Relaxed structures: Pm-3m SrZrO3(100) on Fd-3m Ge(100)

1 cell of SrZrO3(100) on 1 of Ge(100), with [001] along [011]; the film is strained by −3.4% and −3.4% in the plane and +1.8% along its normal. The learned potential PET-MAD placed the film on the substrate, for up to three pairs of terminations. DFT then relaxed up to 6 Å on each side of the interface, with the rest of the substrate held and the rest of the film rigid, and the same atoms of each slab alone.

The interface (16 Ge, 2 H, 15 O, 5 Sr and 5 Zr atoms), relaxed in r2SCAN+rVV10:
43
Lattice="4.0008 0 0 0 4.0008 0 0 0 57.6" pbc="T T F"
H 1.194 2.016 7.292
H 2.812 2.007 7.297
Ge 0.005 2.009 8.236
Ge 0.003 0.008 9.614
Ge 2.004 0.005 11.023
Ge 2.001 2.005 12.444
Ge 0 2 13.86
Ge 0 0 15.275
Ge 2 0 16.689
Ge 2 2 18.104
Ge 0 2 19.518
Ge 0 0 20.933
Ge 2 0 22.347
Ge 2 2 23.762
Ge 3.999 1.999 25.184
Ge 0.03 4 26.609
Ge 2.035 3.999 28.059
Ge 1.19 1.998 29.306
O 2 1.996 31.101
Sr 3.56 3.998 31.154
O 1.614 3.994 33.025
Zr 1.727 1.996 33.212
O 3.722 1.985 33.433
Sr 3.772 0.004 35.35
O 1.748 1.991 35.323
Zr 1.758 1.996 37.423
O 3.759 1.996 37.423
O 1.758 3.996 37.423
O 1.758 1.996 39.531
Sr 3.759 3.996 39.531
Zr 1.758 1.996 41.639
O 3.759 1.996 41.639
O 1.758 3.996 41.639
O 1.758 1.996 43.748
Sr 3.759 3.996 43.748
O 1.813 3.993 45.646
Zr 1.767 1.996 45.852
O 3.775 1.981 46.057
O 1.774 1.995 47.97
Sr 3.748 3.999 48.011
O 1.758 3.997 49.705
Zr 1.758 1.997 50.002
O 3.76 1.993 50.346

The strained slab of Pm-3m SrZrO3(100) alone (15 O, 5 Sr and 5 Zr atoms), relaxed in r2SCAN+rVV10:
25
Lattice="4.0008 0 0 0 4.0008 0 0 0 33.6" pbc="T T F"
O 1.846 1.983 7.182
Sr 3.699 3.995 7.423
Zr 1.767 1.988 9.254
O 3.785 1.964 9.296
O 1.852 3.985 9.323
O 1.776 1.99 11.403
Sr 3.75 3.996 11.449
Zr 1.763 1.994 13.495
O 3.764 1.994 13.495
O 1.763 3.994 13.495
O 1.763 1.994 15.603
Sr 3.764 3.994 15.603
Zr 1.763 1.994 17.711
O 3.764 1.994 17.711
O 1.763 3.994 17.711
O 1.763 1.994 19.82
Sr 3.764 3.994 19.82
O 1.818 3.991 21.718
Zr 1.772 1.994 21.925
O 3.78 1.979 22.13
O 1.78 1.993 24.042
Sr 3.753 3.997 24.083
O 1.763 3.995 25.777
Zr 1.764 1.995 26.074
O 3.765 1.991 26.418

The interface (16 Ge, 2 H, 15 O, 5 Sr and 5 Zr atoms), relaxed in r2SCAN+rVV10:
43
Lattice="4.0008 0 0 0 4.0008 0 0 0 57.6" pbc="T T F"
H 1.194 2.016 7.144
H 2.812 2.007 7.149
Ge 0.005 2.009 8.088
Ge 0.003 0.008 9.465
Ge 2.004 0.005 10.874
Ge 2.001 2.005 12.295
Ge 0 2 13.712
Ge 0 0 15.127
Ge 2 0 16.541
Ge 2 2 17.956
Ge 0 2 19.37
Ge 0 0 20.785
Ge 2 0 22.199
Ge 2 2 23.614
Ge 0 2 25.039
Ge 0.071 0 26.468
Ge 2.091 4 27.922
Ge 1.289 2 29.104
O 2.022 2 31.114
Zr 3.99 2.001 31.542
O 3.958 4 31.943
O 0.191 2.001 33.642
Sr 1.978 3.997 33.67
O 2.135 1.991 35.583
Zr 0.113 1.997 35.754
O 0.216 3.997 35.935
O 0.111 1.998 37.865
Sr 2.111 3.999 37.865
Zr 0.111 1.998 39.973
O 2.111 1.998 39.973
O 0.111 3.999 39.973
O 0.111 1.998 42.081
Sr 2.111 3.999 42.081
Zr 0.111 1.998 44.19
O 2.111 1.998 44.19
O 0.111 3.999 44.19
Sr 2.11 3.996 46.242
O 0.111 1.997 46.282
Zr 0.106 1.995 48.433
O 2.103 1.98 48.381
O 0.083 3.993 48.374
Sr 2.112 0.002 50.256
O 0.1 1.988 50.503

The strained slab of Pm-3m SrZrO3(100) alone (15 O, 5 Sr and 5 Zr atoms), relaxed in r2SCAN+rVV10:
25
Lattice="4.0008 0 0 0 4.0008 0 0 0 33.6" pbc="T T F"
O 2.142 1.998 7.139
Zr 0.142 1.999 7.52
O 0.139 3.999 7.84
Sr 2.137 4 9.515
O 0.151 1.998 9.553
O 2.152 1.988 11.453
Zr 0.147 1.996 11.678
O 0.171 3.995 11.899
O 0.141 1.997 13.784
Sr 2.142 3.997 13.784
Zr 0.141 1.997 15.892
O 2.142 1.997 15.892
O 0.141 3.997 15.892
O 0.141 1.997 18
Sr 2.142 3.997 18
Zr 0.141 1.997 20.108
O 2.142 1.997 20.108
O 0.141 3.997 20.108
O 0.141 1.996 22.201
Sr 2.14 3.995 22.16
O 2.133 1.978 24.3
O 0.113 3.992 24.293
Zr 0.136 1.994 24.352
Sr 2.142 0 26.175
O 0.131 1.986 26.422
